Relaxed structures: PbHfO3/PbHf0.5Ti0.5O3 on KTaO3(001)

Each layer is strained to the substrate's lattice, and an alloy is one ordered cell. In a superlattice, the layers' middles were held while the interfaces relaxed.

Bulk PbHf0.5Ti0.5O3, strained in its (001) plane, started from a⁻a⁻c⁺ tilts (PbHf0.5Ti0.5O3), relaxed in r2SCAN:
{"group": "P2_1/c", "cell": {"a": 5.643, "b": 5.643, "c": 9.876, "beta": 124.83}, "sites": [["Hf", "2a", 0, 0, 0], ["O", "4e", 0.2093, 0.7165, 0.9785], ["O", "4e", 0.2635, 0.23, 0.9792], ["O", "4e", 0.2992, 0.5032, 0.7563], ["Pb", "4e", 0.2506, 0.5085, 0.2505], ["Ti", "2d", 0.5, 0, 0.5]]}

Bulk PbHf0.5Ti0.5O3, strained in its (001) plane, started from a⁻a⁻c⁻ tilts (PbHf0.5Ti0.5O3), relaxed in r2SCAN:
{"group": "P-1", "cell": {"a": 5.643, "b": 5.643, "c": 5.68, "alpha": 119.46, "beta": 119.77, "gamma": 90.0}, "sites": [["Hf", "1a", 0, 0, 0], ["O", "2i", 0.2249, 0.2942, 0.0049], ["O", "2i", 0.2312, 0.2788, 0.5123], ["O", "2i", 0.3094, 0.7949, 0.0377], ["Pb", "2i", 0.2431, 0.7415, 0.4962], ["Ti", "1e", 0.5, 0.5, 0]]}

A superlattice of the two layers (19 Hf, 72 O, 24 Pb and 5 Ti atoms), relaxed in r2SCAN:
120
Lattice="5.643 0 0 0 5.643 0 -0.0042 -0.3085 49.8271" pbc="T T T"
O 3.9 1.085 0.108
O 2.662 2.938 2.024
Pb 0.019 2.873 2.058
O 0.141 5.485 2.075
Pb 2.768 5.603 2.093
O 4.417 1.49 3.926
Ti 5.63 -0.022 4.073
O 1.529 1.17 4.104
Hf 2.812 2.795 4.094
O 4.102 4.404 4.064
O 1.2 4.081 4.245
Pb 2.845 -0.007 6.091
O 5.495 0.083 6.054
Pb 5.617 2.75 6.125
O 2.957 2.651 6.163
O 1.638 4.325 7.972
O 1.254 1.591 8.105
Ti 2.82 2.766 8.125
O 4.386 3.941 8.145
Hf 5.641 5.588 8.125
O 4.002 1.208 8.279
Pb 0.026 2.79 10.141
O 2.679 2.88 10.106
O 0.139 5.446 10.207
Pb 2.792 5.536 10.172
O 4.459 1.476 12.034
O 1.564 1.092 12.208
Hf 2.819 2.739 12.188
O 4.075 4.385 12.168
Ti 5.641 5.56 12.188
O 1.18 4.001 12.341
Pb 2.847 -0.059 14.204
O 5.499 0.031 14.169
Pb 5.612 2.687 14.234
O 2.96 2.597 14.269
O 1.642 4.273 16.098
O 1.249 1.54 16.23
Ti 2.819 2.711 16.248
O 4.391 3.881 16.271
Hf 0 5.531 16.253
O 3.997 1.146 16.403
O 2.682 2.82 18.224
Pb 0.025 2.733 18.267
O 0.137 5.392 18.332
Pb 2.803 5.489 18.299
O 4.434 1.391 20.157
O 1.537 1.063 20.332
Hf 2.823 2.686 20.301
O 4.102 4.306 20.288
Ti 0.009 5.503 20.322
O 1.206 3.972 20.46
Pb 2.88 -0.109 22.318
O 5.492 -0.028 22.331
Pb 5.616 2.62 22.347
O 2.971 2.535 22.38
O 1.736 4.391 24.315
O 1.08 1.58 24.423
Hf 0.003 5.48 24.441
Hf 2.826 2.657 24.473
O 4.562 3.742 24.473
O 3.913 0.923 24.597
Pb 0.049 2.685 26.56
O 2.656 2.738 26.578
O 0.159 5.367 26.564
Pb 2.766 5.439 26.584
O 4.538 1.536 28.567
O 3.901 4.37 28.634
O 1.718 0.91 28.736
Hf 2.817 2.637 28.691
Hf 5.637 5.454 28.682
O 1.085 3.726 28.808
Pb 2.868 -0.179 30.797
O 5.469 -0.159 30.799
O 2.984 2.58 30.802
Pb 5.586 2.602 30.804
O 1.088 1.517 32.823
O 1.725 4.338 32.823
Hf 2.817 2.609 32.915
Hf 5.639 5.431 32.915
O 3.909 0.88 33.006
O 4.547 3.702 33.006
Pb 0.051 2.597 35.029
O 2.642 2.597 35.029
O 0.172 5.419 35.029
Pb 2.762 5.419 35.029
O 4.547 1.493 37.051
Hf 2.817 2.585 37.143
O 3.909 4.314 37.051
Hf 5.639 5.407 37.143
O 1.725 0.856 37.234
O 1.088 3.678 37.234
O 2.993 2.573 39.257
Pb 5.583 2.573 39.257
Pb 2.873 5.395 39.257
O 5.463 5.395 39.257
O 1.73 4.291 41.245
O 1.096 1.462 41.299
Hf 2.82 2.561 41.36
O 4.557 3.645 41.428
Hf -0.001 5.38 41.363
O 3.919 0.837 41.47
Pb 0.045 2.585 43.458
O 2.658 2.638 43.465
O 0.161 5.275 43.469
Pb 2.769 5.334 43.478
O 4.54 1.435 45.432
O 3.914 4.258 45.541
O 1.727 0.802 45.603
Hf 2.815 2.534 45.567
Hf 5.638 5.359 45.578
O 1.097 3.636 45.712
Pb 2.863 -0.256 47.665
O 5.472 -0.183 47.686
O 2.979 2.399 47.671
Pb 5.583 2.488 47.695
O 1.711 4.237 49.63
O 1.071 1.424 49.774
Hf 2.804 2.513 49.768
O 4.549 3.59 49.81
Hf 5.629 5.334 49.798
